Relaxed surfaces of ScMgAlZnS5 (P3m1)

Miller indices refer to the conventional cell with roughly a = 3.7 Å, c = 15.2 Å. A slab's termination, or an adsorbate's site, needn't be the most stable one. Unless it was free, the lattice is the bulk crystal's, which may come from another functional.

A (0001) slab (2 Al, 2 Mg, 10 S, 2 Sc and 2 Zn atoms), relaxed in r2SCAN with the first 8 atoms held:
18
Lattice="3.751 0 0 0 6.4969 0 0 0 27.3326" pbc="T T F"
Mg 1.876 1.083 11.959
Mg 0 4.331 11.959
S 0 0 13.198
S 1.876 3.248 13.198
Al 0 0 15.411
Al 1.876 3.248 15.411
S 1.876 1.083 16.242
S 0 4.331 16.242
S 1.876 1.083 7.536
S 0 4.331 7.537
Sc 0 0 8.732
Sc 1.876 3.248 8.732
S 0 2.165 10.446
S 1.876 5.415 10.445
S 0 0.012 19.399
Zn 1.876 1.138 19.824
Zn 0 4.36 19.992
S 1.876 3.26 20.5

A (11-20) slab (6 Al, 6 Mg, 30 S, 6 Sc and 6 Zn atoms), relaxed in r2SCAN with the first 18 atoms held:
54
Lattice="6.4969 0 0 0 15.0771 0 0 0 24.2775" pbc="T T F"
S 5.414 1.608 11.201
Mg 1.083 3.235 11.201
S 3.248 4.474 11.201
Al 3.248 6.687 11.201
S 1.083 7.518 11.201
S 3.248 10.573 11.201
Zn 1.083 11.159 11.201
S 1.083 13.803 11.201
Sc 3.248 15.061 11.201
S 2.166 1.608 13.077
Mg 4.331 3.235 13.077
S 0 4.474 13.077
Al 0 6.687 13.077
S 4.331 7.518 13.077
S 0 10.573 13.077
Zn 4.331 11.159 13.077
S 4.331 13.803 13.077
Sc 0 15.061 13.077
S 3.088 4.208 7.139
S 3.625 11.557 7.176
S 1.212 14.036 7.317
Sc 3.645 14.003 7.419
S 5.394 1.449 7.508
S 1.067 7.428 7.545
Mg 0.955 2.984 7.722
Al 2.785 6.179 7.929
Zn 1.486 11.838 7.939
Mg 4.261 3.077 9.135
S 4.245 7.403 9.249
S 0.151 10.579 9.178
Sc 0.093 0.123 9.302
S 6.38 4.45 9.332
Al 6.469 6.67 9.301
Zn 4.475 11.269 9.392
S 2.162 1.63 9.457
S 4.558 13.701 9.61
S 1.309 13.701 14.668
S 5.411 1.63 14.821
S 3.131 4.45 14.946
Zn 1.227 11.269 14.886
Sc 3.341 0.123 14.975
Al 3.22 6.67 14.977
S 0.996 7.403 15.029
Mg 1.013 3.077 15.142
S 3.4 10.579 15.1
Al 6.034 6.179 16.349
Zn 4.735 11.838 16.338
Mg 4.204 2.984 16.556
S 4.316 7.428 16.732
S 2.145 1.449 16.769
Sc 0.396 14.003 16.858
S 4.46 14.036 16.96
S 6.337 4.208 17.138
S 0.376 11.557 17.101

A (0001) slab (1 Al, 1 Mg, 5 S, 1 Sc and 1 Zn atoms), relaxed in r2SCAN with the first 3 atoms held:
9
Lattice="3.751 0 0 -1.8755 3.2485 0 0 0 26.9222" pbc="T T F"
Sc 0 0 11.938
S 0 2.166 13.562
Mg 1.876 1.083 15.19
S 0 0 7.391
Zn 1.876 1.083 7.815
S 1.876 1.083 10.715
S 0 0 16.483
Al 0 0 18.66
S 1.876 1.083 19.557

A (01-11) slab (4 Al, 4 Mg, 20 S, 4 Sc and 4 Zn atoms), relaxed in r2SCAN with the first 14 atoms held:
36
Lattice="3.751 0 0 -1.8755 15.423 0 0 0 27.4503" pbc="T T F"
Sc 1.876 0.669 11.419
S 1.876 8.489 11.949
S 0 2.484 12.136
S 0 11.704 12.365
Mg 1.876 4.303 12.851
Al 0 7.905 13.183
S 0 5.742 13.649
S 0 15.318 13.801
Zn 0 12.733 14.358
Sc 0 1.353 14.595
S 0 9.174 15.125
S 1.876 3.168 15.311
S 1.876 12.388 15.54
Mg 0 4.987 16.027
S 0 14.356 7.19
Sc 0 0.086 8.332
Zn 0 12.372 8.336
S 0 7.808 8.858
S 1.876 11.314 8.935
S 1.876 1.88 9.012
Mg 0 3.588 9.822
Al 1.876 7.273 9.898
S 1.876 5.04 10.437
S 1.876 14.634 10.633
Zn 1.876 11.896 11.149
Al 1.876 8.483 16.195
S 0 0.478 17.041
S 1.876 6.53 17.174
Zn 1.876 13.435 17.551
Sc 1.876 2.224 17.665
S 1.876 10.071 17.794
S 0 3.693 18.32
Al 0 10.669 18.994
S 0 12.891 18.974
Mg 1.876 8.007 19.306
S 0 8.965 20.493

A (01-12) slab (4 Al, 4 Mg, 20 S, 4 Sc and 4 Zn atoms), relaxed in r2SCAN with the first 14 atoms held:
36
Lattice="3.751 0 0 0 16.4173 0 0 0 26.6186" pbc="T T F"
Sc 1.876 1.271 11.426
S 0 3.191 11.778
Al 0 8.712 11.757
Zn 0 13.676 11.976
Mg 1.876 5.114 12.128
S 0 6.68 12.632
S 1.876 13.566 13.202
S 0 10.332 13.417
S 1.876 0.973 13.912
Sc 0 2.556 14.409
Al 1.876 9.997 14.74
S 1.876 4.476 14.761
Zn 1.876 14.961 14.959
Mg 0 6.399 15.111
S 0 7.969 7.647
S 1.876 15.145 7.635
Sc 0 0.107 8.505
Al 1.876 7.537 8.736
S 1.876 1.99 8.821
Zn 1.876 13.423 9.133
Mg 0 3.842 9.331
S 1.876 5.407 9.59
S 0 12.522 9.973
S 1.876 9.132 10.55
S 0 16.083 10.93
S 1.876 7.998 15.778
S 0 14.986 16.358
S 0 2.258 16.733
S 1.876 11.282 16.67
Al 0 10.118 17.468
Sc 1.876 3.342 17.866
Zn 0 0.226 17.999
S 0 5.409 18.04
Mg 1.876 7.153 18.283
S 0 8.765 19.089
S 1.876 1.153 19.156
